Relaxed crystal structures

Ba4PdO6 (R-3c), relaxed in HSEsol:
{"group": "R-3c", "cell": {"a": 10.08, "c": 12.549}, "sites": [["Ba", "6a", 0, 0, 0.25], ["Ba", "18e", 0.37, 0, 0.25], ["Pd", "6b", 0, 0, 0], ["O", "36f", 0.0213, 0.1755, 0.4065]]}
